Relaxed structures from a DFT study of one Au atom on free-standing monolayer 1H-MoSe2 with one Mo vacancy

They can include metastable forms and reference structures, such as a clean host or a free molecule. Learned potentials proposed many of the starting structures, and made any amorphous part.

A slab (AuMo26Se54, net moment 1 μB), relaxed in r2SCAN+rVV10:
81
Lattice="14.8664 8.5831 0 -14.8664 8.5831 0 0 0 17" pbc="T T F"
Se 1.833 16.106 6.727
Se 1.649 4.827 6.838
Se 4.947 4.767 6.85
Se -9.825 7.595 6.801
Se -6.58 7.613 6.839
Se 3.31 7.64 6.849
Se -8.257 10.482 6.837
Se -4.963 10.477 6.848
Se -1.656 10.495 6.85
Se 1.66 10.49 6.837
Se 4.982 10.472 6.84
Se -3.357 13.322 6.837
Se 3.375 13.291 6.801
Se 6.65 13.325 6.838
Se -3.297 1.902 6.922
Se 3.29 1.901 6.855
Se 0.035 1.972 6.943
Se -4.937 4.757 6.864
Se -1.651 4.807 6.861
Se 8.242 4.757 6.859
Se -3.297 7.635 6.852
Se 0 7.648 6.86
Se 6.604 7.619 6.853
Se 9.876 7.607 6.86
Se 8.276 10.478 6.864
Se -0.003 13.364 6.855
Se -1.693 16.147 6.942
Mo -11.468 8.522 8.443
Mo 1.751 14.251 8.443
Mo -4.964 2.865 8.539
Mo 1.706 2.992 8.54
Mo -6.588 5.715 8.508
Mo -3.299 5.743 8.526
Mo 3.303 5.741 8.513
Mo 6.592 5.714 8.513
Mo 0.002 5.752 8.53
Mo -8.225 8.567 8.494
Mo -4.951 8.576 8.508
Mo -1.655 8.598 8.513
Mo 1.661 8.597 8.508
Mo 4.962 8.581 8.509
Mo 8.241 8.566 8.526
Mo -9.904 11.435 8.498
Mo -6.617 11.426 8.507
Mo -3.322 11.432 8.512
Mo 0.01 11.44 8.498
Mo 3.333 11.42 8.495
Mo 6.622 11.429 8.509
Mo -1.74 14.19 8.539
Mo -4.982 14.286 8.529
Mo 4.996 14.28 8.478
Mo -1.678 2.984 8.572
Mo 11.442 8.542 8.572
Au 14.362 8.872 8.676
Se -9.871 7.6 10.146
Se -11.556 10.438 10.129
Se 3.348 13.329 10.146
Se 0.047 13.369 10.129
Se 1.704 16.18 10.057
Se -3.327 1.919 10.204
Se -8.243 4.757 10.158
Se -4.956 4.779 10.184
Se 1.669 4.848 10.218
Se 4.947 4.753 10.166
Se -1.662 4.857 10.224
Se -6.597 7.62 10.168
Se 3.311 7.648 10.17
Se 6.586 7.615 10.178
Se 9.828 7.59 10.223
Se -3.304 7.652 10.178
Se 0.006 7.668 10.173
Se -8.264 10.472 10.161
Se -4.969 10.472 10.169
Se -1.644 10.503 10.166
Se 1.664 10.502 10.162
Se 4.968 10.484 10.168
Se 8.248 10.483 10.185
Se -6.639 13.325 10.173
Se -3.366 13.294 10.217
Se 0.035 2.105 10.273
Se -1.807 16.081 10.271

A slab (AuMo26Se54, net moment 1 μB), relaxed in r2SCAN+rVV10:
81
Lattice="14.8664 8.5831 0 -14.8664 8.5831 0 0 0 17" pbc="T T F"
Se 13.036 7.526 6.725
Se 8.219 4.746 6.837
Se -4.944 4.772 6.848
Se -1.645 4.831 6.836
Se -3.307 7.645 6.847
Se 6.583 7.617 6.838
Se 9.828 7.599 6.799
Se -4.979 10.476 6.838
Se -1.656 10.495 6.836
Se 1.66 10.5 6.849
Se 4.966 10.481 6.847
Se 8.261 10.485 6.835
Se -3.372 13.295 6.8
Se 3.36 13.327 6.837
Se -3.285 1.905 6.853
Se 3.299 1.905 6.924
Se -0.03 1.974 6.945
Se -8.238 4.761 6.858
Se 1.655 4.81 6.861
Se 4.94 4.761 6.864
Se -9.874 7.612 6.861
Se -6.601 7.623 6.851
Se 3.301 7.639 6.851
Se 0.004 7.652 6.858
Se -8.274 10.482 6.864
Se 0.007 13.369 6.855
Se 1.692 16.153 6.948
Mo 11.471 8.525 8.44
Mo -1.748 14.254 8.442
Mo 4.967 2.869 8.54
Mo -1.701 2.997 8.539
Mo -9.881 5.707 8.529
Mo -6.588 5.719 8.511
Mo -3.299 5.746 8.511
Mo 3.303 5.748 8.525
Mo 6.591 5.719 8.508
Mo 9.874 5.701 8.477
Mo 0.002 5.757 8.528
Mo -8.238 8.57 8.525
Mo -4.959 8.585 8.507
Mo -1.658 8.602 8.506
Mo 1.659 8.602 8.512
Mo 4.955 8.58 8.507
Mo 8.229 8.571 8.492
Mo -6.619 11.433 8.508
Mo -3.33 11.424 8.493
Mo -0.006 11.444 8.497
Mo 3.326 11.436 8.512
Mo 6.621 11.43 8.505
Mo 9.908 11.439 8.495
Mo 1.745 14.194 8.541
Mo 1.682 2.989 8.574
Mo -11.438 8.546 8.574
Au 0.508 0.294 8.683
Se 9.875 7.604 10.144
Se 13.166 7.602 10.055
Se 11.56 10.442 10.126
Se -3.345 13.333 10.145
Se -0.045 13.373 10.129
Se 3.331 1.924 10.206
Se -4.943 4.757 10.163
Se 4.96 4.784 10.184
Se 8.246 4.761 10.158
Se -1.666 4.853 10.216
Se 1.665 4.864 10.224
Se -9.823 7.594 10.224
Se -6.582 7.619 10.177
Se 6.601 7.624 10.167
Se -3.307 7.652 10.167
Se -0.002 7.673 10.172
Se 3.308 7.657 10.177
Se -8.244 10.487 10.184
Se -4.964 10.488 10.167
Se -1.661 10.506 10.16
Se 1.648 10.507 10.165
Se 4.974 10.476 10.168
Se 8.269 10.476 10.159
Se 3.37 13.297 10.218
Se 6.644 13.328 10.172
Se -0.032 2.113 10.275
Se 1.812 16.084 10.275

A slab (Mo26Se54), relaxed in r2SCAN+rVV10:
80
Lattice="14.8664 8.5831 0 -14.8664 8.5831 0 0 0 17" pbc="T T F"
Se 1.847 16.098 6.733
Se -3.318 1.915 6.926
Se -8.218 4.743 6.873
Se 1.623 4.738 6.91
Se -4.943 4.768 6.9
Se -1.655 4.753 6.912
Se 4.94 4.754 6.891
Se 8.263 4.773 6.898
Se -9.827 7.601 6.851
Se -6.572 7.629 6.881
Se -3.289 7.637 6.894
Se -0.003 7.62 6.898
Se 3.293 7.607 6.896
Se 6.606 7.611 6.895
Se 9.919 7.638 6.91
Se -11.608 10.462 6.878
Se -8.259 10.495 6.88
Se -4.944 10.508 6.894
Se -1.648 10.508 6.889
Se 1.648 10.485 6.88
Se 4.972 10.457 6.882
Se 8.264 10.478 6.9
Se 3.372 13.288 6.85
Se -3.296 13.388 6.906
Se -0.001 13.401 6.872
Se -0.051 1.754 7.033
Se 13.312 7.747 7.028
Mo -9.867 5.695 8.515
Mo -6.594 5.722 8.546
Mo -11.519 8.514 8.483
Mo -8.221 8.583 8.532
Mo -4.939 8.594 8.549
Mo 1.646 8.581 8.548
Mo 4.953 8.561 8.55
Mo -9.933 11.423 8.536
Mo -6.61 11.447 8.547
Mo 3.322 11.409 8.533
Mo 6.612 11.43 8.547
Mo 0.007 11.472 8.533
Mo 1.733 14.301 8.473
Mo 1.588 2.821 8.557
Mo -4.97 2.869 8.573
Mo -1.705 2.877 8.609
Mo -3.304 5.737 8.562
Mo -0.011 5.715 8.567
Mo 3.292 5.698 8.556
Mo 6.598 5.706 8.553
Mo 9.91 5.732 8.565
Mo -1.644 8.597 8.553
Mo 8.245 8.573 8.562
Mo 11.519 8.62 8.607
Mo -3.291 11.464 8.554
Mo -1.654 14.377 8.552
Se -13.205 7.623 10.052
Se 1.634 4.737 10.216
Se 4.941 4.737 10.207
Se -8.246 4.759 10.2
Se -4.96 4.787 10.22
Se -1.665 4.8 10.244
Se -9.873 7.607 10.169
Se -6.59 7.635 10.204
Se 0.002 7.637 10.213
Se 3.293 7.615 10.206
Se 6.593 7.608 10.215
Se 9.876 7.622 10.243
Se -3.294 7.651 10.215
Se 13.192 7.696 10.247
Se -11.6 10.426 10.169
Se -8.269 10.485 10.197
Se -4.949 10.505 10.205
Se -1.633 10.518 10.204
Se 1.649 10.501 10.196
Se 4.958 10.471 10.205
Se 8.239 10.483 10.22
Se -6.613 13.344 10.212
Se 3.338 13.33 10.167
Se -3.287 13.38 10.214
Se 0.036 13.417 10.162
Se -0.072 1.893 10.253
Se 11.516 10.515 10.267
